Relaxed structures from a DFT study of one HCl molecule in porous organosilicate glass (SiCOH) with two methyl groups to three Si (modelled as Si27C18O45H54)

They can include metastable forms, forms that only their symmetry keeps from distorting, and reference structures, such as a clean host or a free molecule. Many lattices were held, and may come from another functional. Learned potentials proposed many of the starting structures, and made any amorphous part.

A cell of the film with one added HCl (18 C, 1 Cl, 55 H, 45 O and 27 Si atoms), relaxed in r2SCAN+rVV10:
146
Lattice="13.1147 -0.3886 -0.0922 -0.3884 13.3201 0.3641 -0.1153 0.3827 12.5071" pbc="T T T"
O 9.858 -0.263 -0.033
O 3.143 1.022 0.175
C 10.51 10.379 0.34
H 11.444 9.809 0.388
Si 10.837 12.188 0.441
O 0.742 5.119 0.677
Si 2.053 11.059 0.683
H 11.483 2.821 1.045
H 12.572 6.003 1
Si 7.975 13.064 0.969
O 8.014 1.25 1.11
Si 2.231 5.652 1.131
Cl 11.624 6.886 1.146
H 9.875 10.05 1.17
O 1.666 9.621 1.281
H 7.952 4.319 1.493
Si 3.139 0.356 1.64
H 6.283 3.726 1.568
H 3.332 3.537 1.683
O 11.592 12.555 1.842
O 1.947 7.052 1.878
O 2.505 12.075 1.864
C 7.232 3.775 2.111
C 3.073 4.449 2.23
H 4.486 8.751 2.249
O 4.572 0.61 2.323
O 7.983 12.056 2.251
Si 2.064 8.557 2.443
O 1.992 1.05 2.539
Si 7.845 2.087 2.492
H 6.771 9.269 2.459
H 3.997 4.872 2.639
H 7.071 4.35 3.028
H 2.421 4.161 3.062
C 3.765 8.88 3.063
O 12.656 10.554 3.173
O 9.271 2.129 3.269
Si 11.855 11.958 3.316
H 8.245 9.217 3.437
C 7.215 9.592 3.404
H 3.871 9.902 3.442
Si 5.589 0.244 3.525
O 6.806 1.301 3.482
O 0.95 8.706 3.615
Si 7.245 11.421 3.555
O 5.739 12.051 3.662
H 4.04 8.188 3.867
Si 1.238 1.089 3.966
H 11.126 6.266 4.11
O 10.478 11.682 4.102
H 6.658 9.127 4.222
O 0.69 2.579 4.28
Si 0.215 9.944 4.345
O -0.404 13.395 4.292
Si 9.86 2.022 4.782
O 11.29 2.786 4.775
O 8.025 11.864 4.913
O 4.862 0.371 4.954
H 2.748 6.207 5.024
H 9.761 7.025 4.952
O 2.245 0.669 5.149
C 10.719 6.514 5.096
O 10.122 0.471 5.183
O 12.199 8.959 5.236
O 1.318 10.803 5.167
Si 9.56 12.191 5.35
Si 12.799 2.752 5.358
H 10.534 5.574 5.625
O 0.093 4.679 5.747
H 8.533 3.849 5.759
Si 3.586 0.231 5.945
H 7.743 2.278 5.989
C 8.709 2.794 5.996
H 3.03 4.743 5.97
C 2.67 5.777 6.029
Si 11.884 7.576 6.035
H 2.408 8.409 6.301
O 0.2 7.22 6.397
Si 0.918 5.776 6.6
H 3.925 9.271 6.605
Si 1.985 10.772 6.649
H 12.703 0.678 6.702
H 3.335 6.33 6.697
H 9.887 10.251 6.819
O 3.042 11.998 6.759
C 12.929 1.732 6.891
C 2.878 9.181 6.913
C 10.012 11.334 6.908
H 9.115 2.741 7.012
H 3.881 2.332 7.202
H 11.063 11.521 7.157
C 3.837 1.265 7.441
H 0.82 2.177 7.412
O 11.239 8.003 7.464
H 12.23 2.093 7.654
O 0.759 10.992 7.704
H 9.398 11.69 7.742
H 4.775 0.995 7.938
H 2.845 8.842 7.953
H 3.02 1.108 8.154
O 0.847 5.402 8.188
H 4.742 10.176 8.881
H 4.725 7.269 9.081
Si 11.545 8.007 9.061
Si 0.482 10.801 9.283
O 12.306 6.62 9.432
O 12.514 9.254 9.437
H 4.429 5.585 9.532
H 2.641 3.576 9.63
Si 0.502 6.082 9.618
H 4.698 11.794 9.59
H 9.309 7.292 9.732
H 9.451 9.058 9.747
C 4.714 10.725 9.826
C 4.574 6.593 9.93
O -0.085 12.191 9.895
H 4.016 2.529 10.042
C 9.97 8.125 9.989
O 1.879 10.418 9.988
O 1.754 6.992 10.095
H 5.64 10.514 10.369
C 3.204 3.131 10.458
H 5.494 6.596 10.524
O 0.215 4.879 10.649
O 1.345 0.981 10.679
Si 3.251 10.259 10.833
Si 3.138 7.154 10.937
H 7.009 0.272 11.001
H 3.648 3.939 11.049
H 10.154 8.098 11.067
O 3.34 8.716 11.339
Si 0.017 13.007 11.287
Si 2.116 2.129 11.542
O 11.669 13.066 11.711
H 6.878 11.911 11.85
H 11.058 2.739 11.875
H 9.889 10.507 11.91
O 3.161 11.24 12.137
Si 0.056 4.335 12.174
C 6.629 12.91 12.221
O 1.023 3.04 12.32
O 3.024 6.28 12.306
H 10.788 4.416 12.396
O 0.652 12.048 12.429
C 11.438 3.544 12.513
H 5.616 12.872 12.635

A cell of the film with one added HCl (18 C, 1 Cl, 55 H, 45 O and 27 Si atoms), relaxed in r2SCAN+rVV10:
146
Lattice="13.1147 -0.3886 -0.0922 -0.3884 13.3201 0.3641 -0.1153 0.3827 12.5071" pbc="T T T"
O 3.127 1.026 0.151
C 10.528 10.325 0.365
H 11.466 9.772 0.484
Si 10.827 12.138 0.458
O 0.814 5.062 0.675
Si 2.061 11.059 0.683
H 11.462 2.823 1.018
Si 7.972 13.035 0.985
O 8.084 1.24 1.103
Si 2.252 5.656 1.143
H 9.842 10.003 1.156
O 1.699 9.618 1.288
H 6.406 3.771 1.524
H 8.096 4.304 1.467
Si 3.135 0.371 1.621
H 3.431 3.582 1.699
O 1.941 7.051 1.897
O 2.503 12.088 1.856
O 11.487 12.549 1.888
C 7.349 3.79 2.079
C 3.141 4.485 2.247
O 4.575 0.624 2.292
H 4.488 8.719 2.344
O 8.071 12.058 2.285
H 6.8 9.295 2.442
O 1.993 1.071 2.524
Si 7.903 2.086 2.481
Si 2.06 8.551 2.461
H 4.051 4.937 2.656
H 7.194 4.377 2.99
H 2.499 4.174 3.078
C 3.743 8.871 3.132
O 12.634 10.582 3.202
O 9.31 2.083 3.288
O 6.813 1.332 3.439
C 7.225 9.603 3.401
Si 11.822 11.979 3.361
Si 5.606 0.265 3.484
H 8.248 9.215 3.458
H 3.847 9.899 3.496
O 0.907 8.721 3.597
Si 7.273 11.432 3.565
O 5.773 12.08 3.604
O -0.026 0.122 3.913
Si 1.255 1.1 3.96
H 11.259 6.31 3.995
H 3.984 8.19 3.955
H 6.64 9.139 4.2
O 10.485 11.695 4.205
O 0.744 2.59 4.325
Si 0.213 9.964 4.357
Si 9.876 2.019 4.815
O 11.326 2.74 4.79
H 9.837 7.016 4.794
O 4.891 0.372 4.92
O 8.013 11.865 4.945
H 2.722 6.149 4.971
C 10.795 6.514 4.966
O 2.267 0.62 5.115
O 1.339 10.806 5.162
O 10.083 0.475 5.273
O 12.217 8.977 5.271
Si 12.826 2.725 5.4
H 10.602 5.55 5.445
Si 9.535 12.197 5.432
H 8.558 3.909 5.672
O 0.083 4.656 5.814
Si 3.617 0.219 5.913
H 7.767 2.36 6.017
C 8.734 2.873 5.98
H 3.035 4.72 5.957
C 2.674 5.754 5.992
Si 11.9 7.555 6
H 2.409 8.411 6.289
O 0.216 7.211 6.385
Si 0.939 5.77 6.612
H 3.356 6.33 6.622
Si 2.012 10.779 6.644
H 12.788 0.622 6.7
H 3.927 9.246 6.654
O 3.095 11.984 6.731
C 12.951 1.683 6.917
C 2.869 9.171 6.924
H 9.87 10.244 6.877
H 9.146 2.891 6.994
C 9.95 11.329 6.993
H 3.855 2.337 7.146
H 10.98 11.555 7.29
C 3.848 1.272 7.399
O 11.192 7.91 7.42
H 0.824 2.171 7.475
H 12.206 1.987 7.661
O 0.797 11.042 7.702
H 9.291 11.651 7.805
H 4.797 1.04 7.893
H 2.794 8.823 7.959
H 3.04 1.097 8.117
O 0.916 5.441 8.209
H 4.714 10.208 8.846
H 4.681 7.257 9.05
Si 11.53 7.969 9.01
Cl 9.467 0.994 9.343
O 12.499 9.23 9.332
Si 0.47 10.788 9.262
O 12.301 6.602 9.422
H 4.364 5.579 9.509
H 4.595 11.842 9.505
H 2.575 3.55 9.594
Si 0.518 6.094 9.638
H 9.304 7.267 9.731
H 9.435 9.033 9.687
C 4.667 10.784 9.775
C 4.541 6.584 9.903
O -0.135 12.145 9.91
H 3.977 2.546 10.026
C 9.963 8.112 9.953
O 1.841 10.389 10.007
O 1.733 7.034 10.152
H 5.609 10.637 10.31
C 3.144 3.128 10.43
H 5.478 6.567 10.47
H 9.673 0.652 10.58
O 0.233 4.877 10.648
O 1.343 0.927 10.659
Si 3.242 10.276 10.815
H 3.56 3.954 11.016
Si 3.145 7.175 10.95
H 10.152 8.123 11.03
H 6.897 0.194 11.079
O 3.386 8.74 11.323
Si 0.003 12.97 11.292
Si 2.078 2.106 11.517
O 11.665 13.035 11.746
H 10.997 2.879 11.818
H 9.974 10.438 11.906
H 6.752 11.848 11.985
O 3.155 11.259 12.119
Si 0.063 4.335 12.178
O 0.946 2.973 12.282
O 3.064 6.324 12.332
C 6.551 12.868 12.326
O 0.636 12.017 12.441
C 11.428 3.61 12.51
H 10.828 4.524 12.457
O 9.32 13.362 12.747
H 5.563 12.875 12.8

A cell of the film with one added HCl (18 C, 1 Cl, 55 H, 45 O and 27 Si atoms), relaxed in r2SCAN+rVV10:
146
Lattice="13.1147 -0.3886 -0.0922 -0.3884 13.3201 0.3641 -0.1153 0.3827 12.5071" pbc="T T T"
O 9.891 -0.185 0.001
O 3.139 1.04 0.214
C 10.486 10.441 0.324
H 11.408 9.851 0.38
Si 10.857 12.242 0.458
O 0.837 5.096 0.613
Si 8.409 -0.18 0.667
Si 2.045 11.055 0.702
H 11.472 2.92 0.979
O 8.024 1.335 1.114
Si 2.273 5.663 1.118
H 9.829 10.115 1.138
O 1.688 9.609 1.299
H 3.427 3.567 1.643
H 6.198 3.738 1.6
H 7.844 4.394 1.554
Si 3.136 0.355 1.67
O 1.962 7.042 1.901
O 2.473 12.081 1.883
O 11.609 12.567 1.87
H 6.722 9.47 2.08
C 7.139 3.811 2.154
C 3.126 4.455 2.211
O 4.584 0.57 2.338
H 4.487 8.724 2.353
O 8.086 12.212 2.377
Si 7.817 2.144 2.511
Si 2.064 8.541 2.468
O 2.014 1.06 2.594
H 4.025 4.889 2.661
H 2.459 4.123 3.013
H 8.197 9.202 3.026
H 6.946 4.361 3.081
C 3.742 8.874 3.141
C 7.18 9.609 3.064
O 12.697 10.576 3.2
O 9.235 2.233 3.297
Si 11.877 11.968 3.34
Si 5.606 0.231 3.541
O 6.814 1.298 3.491
H 3.842 9.902 3.505
Si 7.266 11.386 3.509
O 0.912 8.691 3.609
O 5.785 12.044 3.692
H 6.611 9.029 3.795
Si 1.265 1.073 4.024
H 11.066 6.392 4.018
H 3.987 8.195 3.966
O 10.499 11.658 4.114
O -0.408 13.416 4.327
O 0.751 2.561 4.4
Si 0.234 9.944 4.367
Si 9.813 1.982 4.797
O 11.308 2.599 4.807
H 2.568 6.108 4.814
H 9.716 7.116 4.923
O 8.047 11.549 4.95
O 4.888 0.35 4.974
C 10.67 6.587 5.02
O 9.894 0.392 5.111
O 2.264 0.583 5.184
O 1.366 10.761 5.189
O 12.206 8.985 5.261
Si 12.791 2.668 5.446
Si 9.548 12.104 5.353
H 10.482 5.619 5.496
H 2.928 4.673 5.778
C 2.579 5.711 5.835
H 8.639 3.86 5.872
O -0.029 4.615 5.861
Si 3.619 0.177 5.973
Si 11.858 7.579 6.008
H 7.748 2.34 6.064
C 8.747 2.788 6.065
H 7.402 10.311 6.138
O 0.155 7.183 6.338
H 3.304 6.28 6.423
H 2.375 8.36 6.375
Si 0.887 5.751 6.563
H 3.91 9.177 6.722
Si 2.017 10.738 6.681
H 12.792 0.578 6.772
O 3.109 11.937 6.772
Cl 6.981 9.329 6.891
H 10.09 10.258 6.879
C 10.076 11.35 6.938
C 12.934 1.645 6.976
C 2.85 9.125 6.994
H 9.17 2.668 7.068
H 3.845 2.289 7.216
H 11.09 11.679 7.193
C 3.849 1.223 7.463
H 0.804 2.153 7.532
O 11.218 7.962 7.451
H 12.187 1.948 7.719
O 0.788 11.03 7.717
H 9.409 11.644 7.756
H 4.803 0.997 7.952
H 2.77 8.802 8.036
H 3.047 1.038 8.187
O 0.967 5.473 8.167
H 4.746 10.281 8.871
H 4.727 7.276 9.043
Si 11.559 7.981 9.04
Si 0.475 10.808 9.287
O 12.356 6.615 9.407
O 12.506 9.252 9.392
H 4.449 5.602 9.541
H 4.583 11.904 9.542
H 2.668 3.547 9.636
Si 0.573 6.103 9.606
H 9.414 8.953 9.695
H 9.38 7.188 9.809
C 4.677 10.846 9.804
C 4.603 6.619 9.911
O -0.121 12.18 9.913
C 9.995 8.074 9.994
O 1.854 10.425 10.025
H 4.05 2.528 10.09
O 1.788 7.032 10.137
H 5.62 10.715 10.344
C 3.218 3.121 10.481
H 5.54 6.637 10.477
O 0.287 4.864 10.593
O 1.411 0.925 10.681
Si 3.256 10.308 10.832
Si 3.193 7.196 10.946
H 7.012 0.147 11.077
H 3.635 3.944 11.07
H 10.191 8.138 11.069
O 3.408 8.765 11.316
Si 0.028 12.996 11.302
Si 2.122 2.11 11.549
O 11.702 13.113 11.738
H 11.032 2.87 11.803
H 9.877 10.596 11.881
Si 0.095 4.351 12.131
H 6.913 11.84 12.071
O 3.156 11.268 12.154
O 0.972 2.988 12.275
H 10.855 4.554 12.336
O 3.111 6.349 12.331
O 0.628 12.014 12.446
C 6.659 12.867 12.356
C 11.454 3.645 12.45
H 5.653 12.856 12.79

A cell of the film with one added HCl (18 C, 1 Cl, 55 H, 45 O and 27 Si atoms), relaxed in r2SCAN+rVV10:
146
Lattice="13.1147 -0.3886 -0.0922 -0.3884 13.3201 0.3641 -0.1153 0.3827 12.5071" pbc="T T T"
O 9.837 -0.244 0.01
O 3.075 1.001 0.191
C 10.4 10.376 0.294
H 11.313 9.772 0.35
Si 10.796 12.173 0.406
O 0.804 5.064 0.64
Si 8.355 -0.193 0.672
Si 1.962 11.033 0.684
H 11.421 2.922 1.011
O 8.041 1.334 1.136
Si 2.241 5.632 1.142
H 9.741 10.071 1.115
O 1.6 9.585 1.278
Si 3.118 0.319 1.646
H 6.313 3.82 1.601
H 7.989 4.4 1.593
H 3.374 3.538 1.713
O 11.617 12.491 1.781
O 1.931 7.026 1.899
O 2.388 12.056 1.871
O 4.609 0.483 2.236
C 7.245 3.846 2.174
H 4.463 8.768 2.165
C 3.09 4.445 2.258
Si 2.054 8.535 2.435
O 7.973 12.174 2.365
Si 7.837 2.145 2.531
H 6.771 9.361 2.484
O 2.072 1.058 2.628
H 4 4.881 2.684
C 3.768 8.894 3.002
H 2.429 4.143 3.076
H 7.06 4.396 3.102
O 12.678 10.53 3.179
O 9.242 2.163 3.344
Si 11.87 11.932 3.267
H 8.258 9.267 3.442
C 7.231 9.648 3.432
H 3.868 9.921 3.371
Si 5.557 0.276 3.53
O 6.761 1.345 3.469
O 0.968 8.694 3.638
Si 7.262 11.471 3.641
H 4.078 8.213 3.802
O 5.765 12.084 3.85
Si 1.222 1.081 4
H 11.35 6.306 3.958
O 10.474 11.668 4.034
H 6.678 9.162 4.241
O -0.418 13.393 4.235
O 0.659 2.567 4.301
Si 0.257 9.948 4.365
H 9.91 7.009 4.724
Si 9.872 2.025 4.837
O 11.28 2.83 4.833
O 4.738 0.509 4.888
C 10.862 6.505 4.918
H 2.769 6.185 4.973
O 8.089 11.854 5.012
O 10.203 0.466 5.162
O 2.136 0.637 5.247
O 1.37 10.815 5.16
O 12.252 8.978 5.281
Si 9.668 12.188 5.349
Si 12.801 2.765 5.393
H 10.654 5.537 5.384
O 0.131 4.684 5.769
H 8.539 3.773 5.934
H 3.084 4.741 5.938
Si 3.546 0.27 5.962
C 2.72 5.774 5.987
Si 11.936 7.543 5.986
H 7.769 2.181 6.091
C 8.728 2.709 6.107
H 2.526 8.437 6.242
O 0.261 7.225 6.391
H 7.173 12.281 6.467
Si 0.982 5.781 6.597
H 3.397 6.343 6.628
H 4.015 9.316 6.635
Si 2.052 10.786 6.64
O 3.1 12.02 6.74
H 12.676 0.706 6.765
H 10.044 10.253 6.811
C 12.927 1.759 6.935
C 2.957 9.199 6.894
C 10.22 11.331 6.872
H 11.298 11.475 7.011
H 9.152 2.599 7.11
H 3.758 2.374 7.216
H 0.827 2.185 7.439
O 11.192 7.863 7.396
C 3.798 1.306 7.454
Cl 6.699 12.602 7.644
H 12.249 2.148 7.703
O 0.833 10.999 7.7
H 9.706 11.724 7.755
H 4.772 1.098 7.907
H 2.886 8.832 7.923
H 3.02 1.094 8.196
O 0.943 5.427 8.189
H 4.726 10.202 8.913
Si 11.527 7.941 8.987
H 4.721 7.245 9.085
O 12.441 9.243 9.297
Si 0.457 10.762 9.251
O 12.346 6.604 9.406
H 4.44 11.843 9.481
H 2.592 3.521 9.626
H 4.44 5.567 9.571
Si 0.549 6.074 9.622
H 9.385 8.923 9.643
H 9.336 7.155 9.74
C 4.597 10.811 9.811
C 4.59 6.583 9.948
C 9.957 8.035 9.932
O -0.121 12.145 9.868
O 1.786 10.312 10.04
H 3.983 2.521 10.1
O 1.774 6.99 10.152
H 5.535 10.782 10.374
C 3.138 3.105 10.479
H 5.521 6.599 10.523
O 0.237 4.85 10.618
O 1.322 0.911 10.671
Si 3.193 10.251 10.846
Si 3.17 7.153 10.974
H 10.149 8.089 11.007
H 6.975 0.219 11.072
H 3.539 3.934 11.071
Si -0.037 12.96 11.26
O 3.38 8.72 11.359
Si 2.048 2.084 11.543
O 11.605 13.032 11.652
H 10.975 2.863 11.838
H 9.78 10.529 11.857
H 6.808 11.893 12.044
O 3.078 11.239 12.145
Si 0.046 4.331 12.155
O 0.907 2.957 12.291
C 6.59 12.924 12.342
H 10.809 4.552 12.359
O 3.083 6.297 12.352
O 0.551 11.991 12.421
C 11.403 3.64 12.479
H 5.582 12.945 12.771

A cell of the film with one added HCl (18 C, 1 Cl, 55 H, 45 O and 27 Si atoms), relaxed in r2SCAN+rVV10:
146
Lattice="13.1147 -0.3886 -0.0922 -0.3884 13.3201 0.3641 -0.1153 0.3827 12.5071" pbc="T T T"
O 3.168 1.114 0.18
H 11.479 9.842 0.335
Si 10.784 12.195 0.415
O 0.966 5.357 0.464
Si 2.029 11.117 0.694
H 9.805 9.994 0.892
Si 7.913 13.038 0.96
O 7.983 1.226 1.119
H 11.686 3.087 1.063
Si 2.377 5.779 1.166
O 1.627 9.698 1.333
H 8.001 4.296 1.484
Si 3.088 0.428 1.634
H 6.316 3.754 1.582
H 3.321 3.59 1.686
O 2.553 12.137 1.84
O 11.442 12.499 1.876
O 2.089 7.15 1.965
C 7.273 3.775 2.114
O 7.932 12.018 2.234
C 3.01 4.459 2.275
O 4.448 0.746 2.428
O 1.83 1.051 2.436
H 6.663 9.259 2.448
Si 7.836 2.07 2.498
Si 1.998 8.653 2.53
H 4.391 9.087 2.581
H 3.878 4.805 2.847
H 2.242 4.124 2.979
H 7.138 4.358 3.031
O 12.433 10.486 3.245
O 9.255 2.063 3.29
C 3.587 9.127 3.322
C 7.077 9.596 3.402
Si 11.703 11.929 3.358
Si 5.531 0.289 3.537
O 6.763 1.324 3.483
H 8.102 9.216 3.474
Si 7.129 11.428 3.522
O 0.752 8.674 3.576
O 5.638 12.103 3.556
H 3.564 10.143 3.728
Si 1.157 1.04 3.907
H 3.845 8.435 4.131
H 10.89 6.089 4.228
H 6.49 9.151 4.21
O 10.335 11.732 4.174
O 12.632 12.956 4.189
O 0.621 2.511 4.305
Si 0.011 9.859 4.386
H 2.501 6.153 4.687
Si 9.762 1.996 4.84
O 11.227 2.685 4.869
O 7.86 11.872 4.905
O 4.882 0.355 5.01
O 2.247 0.573 4.994
C 10.557 6.349 5.238
H 9.583 6.842 5.167
O 1.113 10.698 5.225
O 9.923 0.452 5.321
O 12.014 8.818 5.267
Si 12.742 2.609 5.43
Si 9.377 12.184 5.41
H 2.978 4.725 5.61
H 8.507 3.929 5.713
C 2.584 5.744 5.699
H 10.435 5.416 5.797
Si 3.529 0.15 5.885
H 7.581 2.422 5.853
O 0.046 4.513 5.887
C 8.578 2.863 5.952
Si 11.781 7.424 6.083
H 3.311 6.341 6.257
O 0.126 7.096 6.3
H 2.197 8.334 6.416
Si 0.931 5.703 6.511
H 12.821 0.438 6.617
O 3 11.893 6.614
H 3.746 9.146 6.688
Si 1.873 10.727 6.66
H 9.708 10.17 6.772
C 12.903 1.495 6.892
C 9.786 11.249 6.936
H 8.887 2.77 6.998
C 2.696 9.111 6.997
H 3.608 2.221 7.21
H 10.816 11.457 7.246
C 3.633 1.148 7.424
H 0.755 2.027 7.479
H 12.122 1.712 7.627
O 11.252 7.812 7.57
O 0.738 11.103 7.768
H 9.125 11.524 7.765
H 4.568 0.937 7.952
H 2.651 8.818 8.05
H 2.802 0.916 8.1
O 1.105 5.461 8.116
Cl 10.767 4.113 8.694
H 4.556 10.268 8.773
Si 11.719 7.975 9.117
Si 0.358 10.894 9.323
H 4.206 11.913 9.308
H 5.265 7.285 9.353
O 12.227 9.498 9.374
H 2.79 3.564 9.546
H 11.821 4.171 9.459
O -0.12 7.394 9.478
Si 0.89 6.153 9.557
C 4.434 10.901 9.655
O -0.086 12.318 9.943
H 4.1 2.461 10.006
H 9.49 8.3 10.049
H 5.235 5.681 10.098
O 2.312 6.65 10.111
H 9.956 6.593 10.107
O 1.647 10.302 10.099
C 10.32 7.614 10.247
H 5.391 10.938 10.183
C 5.141 6.752 10.302
C 3.321 3.121 10.396
O 0.229 5.006 10.514
O 1.341 1.082 10.717
Si 3.122 10.289 10.786
H 6.911 0.256 11.008
H 3.807 3.927 10.955
H 5.966 7.045 10.959
Si 3.522 7.166 11.065
H 10.62 7.742 11.292
O 3.411 8.772 11.273
Si 0.004 13.121 11.341
Si 2.182 2.223 11.519
H 10.07 10.546 11.672
O 11.659 13.185 11.768
H 11.177 2.955 11.926
H 6.771 11.896 11.866
Si 0.196 4.539 12.098
O 3.08 11.264 12.096
O 1.138 3.229 12.239
C 6.537 12.901 12.233
H 10.941 4.648 12.403
C 11.594 3.776 12.518
O 3.375 6.442 12.511
O 0.619 12.149 12.485
C 10.425 10.766 12.685
H 5.53 12.875 12.663
O 9.275 13.397 12.793

A cell of the film with one added HCl (18 C, 1 Cl, 55 H, 45 O and 27 Si atoms), relaxed in r2SCAN+rVV10:
146
Lattice="13.1147 -0.3886 -0.0922 -0.3884 13.3201 0.3641 -0.1153 0.3827 12.5071" pbc="T T T"
O 9.876 -0.231 -0.041
O 3.13 1.018 0.157
C 10.476 10.398 0.32
H 11.397 9.809 0.394
Si 10.847 12.201 0.424
Si 8.395 -0.194 0.618
O 0.816 5.062 0.636
Si 2.054 11.048 0.666
H 11.454 2.867 0.969
O 8.065 1.36 1.055
Si 2.251 5.646 1.125
H 9.811 10.088 1.134
O 1.685 9.606 1.268
Si 3.141 0.35 1.619
H 6.401 3.862 1.596
H 8.084 4.413 1.601
H 3.414 3.565 1.687
O 2.497 12.07 1.846
O 11.598 12.545 1.831
O 1.936 7.04 1.881
C 7.334 3.854 2.169
C 3.121 4.467 2.236
O 4.59 0.592 2.277
H 4.505 8.697 2.253
H 6.809 9.408 2.336
O 8.019 12.212 2.325
Si 2.078 8.541 2.433
O 2.017 1.048 2.543
Si 7.895 2.138 2.494
H 4.028 4.914 2.657
H 2.468 4.156 3.058
H 7.158 4.382 3.112
C 3.78 8.859 3.058
O 12.682 10.565 3.178
O 9.315 2.092 3.274
H 8.279 9.285 3.318
C 7.251 9.664 3.303
Si 11.867 11.963 3.309
O 6.818 1.334 3.417
H 3.897 9.889 3.413
Si 5.598 0.283 3.501
O 0.961 8.716 3.604
Si 7.274 11.479 3.577
O 5.763 12.086 3.705
H 4.037 8.182 3.88
Si 1.253 1.089 3.964
H 11.322 6.336 3.961
H 6.686 9.146 4.083
O 10.492 11.678 4.096
O 0.718 2.58 4.287
Si 0.264 9.968 4.348
O -0.402 13.412 4.278
Si 9.895 2.005 4.797
O 11.318 2.778 4.794
H 9.896 7.044 4.751
O 4.871 0.471 4.921
C 10.849 6.535 4.929
H 2.775 6.171 4.95
O 8.055 11.845 4.955
O 1.388 10.823 5.141
O 10.156 0.456 5.204
O 2.245 0.648 5.152
O 12.268 8.995 5.272
Si 12.833 2.754 5.369
H 10.645 5.567 5.397
Si 9.598 12.177 5.367
H 8.558 3.838 5.75
O 0.122 4.684 5.745
Si 3.613 0.262 5.928
H 3.082 4.733 5.926
H 7.759 2.272 5.975
C 8.727 2.783 5.99
C 2.719 5.766 5.966
Si 11.947 7.563 5.982
H 2.471 8.432 6.27
O 0.266 7.225 6.367
Si 0.979 5.777 6.572
H 3.393 6.338 6.609
H 3.988 9.279 6.612
Si 2.062 10.798 6.623
H 12.747 0.688 6.727
O 3.135 12.014 6.712
H 9.964 10.23 6.818
C 12.972 1.744 6.907
C 2.934 9.197 6.897
C 10.085 11.314 6.911
H 9.119 2.732 7.011
H 11.141 11.505 7.135
H 3.819 2.362 7.198
C 3.835 1.292 7.43
H 0.867 2.193 7.421
O 11.227 7.894 7.402
H 12.278 2.11 7.673
O 0.845 11.05 7.68
H 9.49 11.663 7.761
H 4.793 1.073 7.914
H 2.876 8.85 7.934
H 3.038 1.089 8.153
O 0.938 5.417 8.162
H 4.769 10.184 8.87
Si 11.575 7.962 8.99
H 4.801 7.232 9.094
Si 0.501 10.794 9.238
O 12.518 9.246 9.296
O 12.379 6.614 9.399
H 4.601 11.829 9.491
H 2.638 3.551 9.6
H 4.506 5.557 9.583
Si 0.576 6.075 9.598
H 9.454 8.973 9.67
H 9.381 7.205 9.758
C 4.691 10.778 9.784
C 10.016 8.076 9.949
O -0.099 12.155 9.88
C 4.645 6.575 9.957
O 1.862 10.376 9.991
H 4.033 2.551 10.065
O 1.82 6.984 10.096
H 5.624 10.662 10.344
C 3.187 3.129 10.448
O 1.378 0.927 10.641
O 0.271 4.861 10.606
H 5.56 6.588 10.558
Si 3.256 10.263 10.81
Si 3.201 7.153 10.944
H 7.007 0.242 11.026
Cl 7.301 3.463 11.017
H 3.594 3.953 11.044
H 10.219 8.12 11.023
O 3.402 8.726 11.312
Si 0.023 12.978 11.265
Si 2.102 2.104 11.511
O 11.681 13.06 11.693
H 11.018 2.847 11.783
H 9.875 10.536 11.877
H 6.83 11.908 11.986
H 7.59 2.781 12.091
Si 0.077 4.329 12.137
O 3.158 11.245 12.114
O 0.958 2.967 12.265
H 10.83 4.518 12.344
O 3.082 6.315 12.33
C 6.622 12.939 12.291
C 11.435 3.611 12.446
O 0.638 12.016 12.417
H 5.616 12.964 12.724
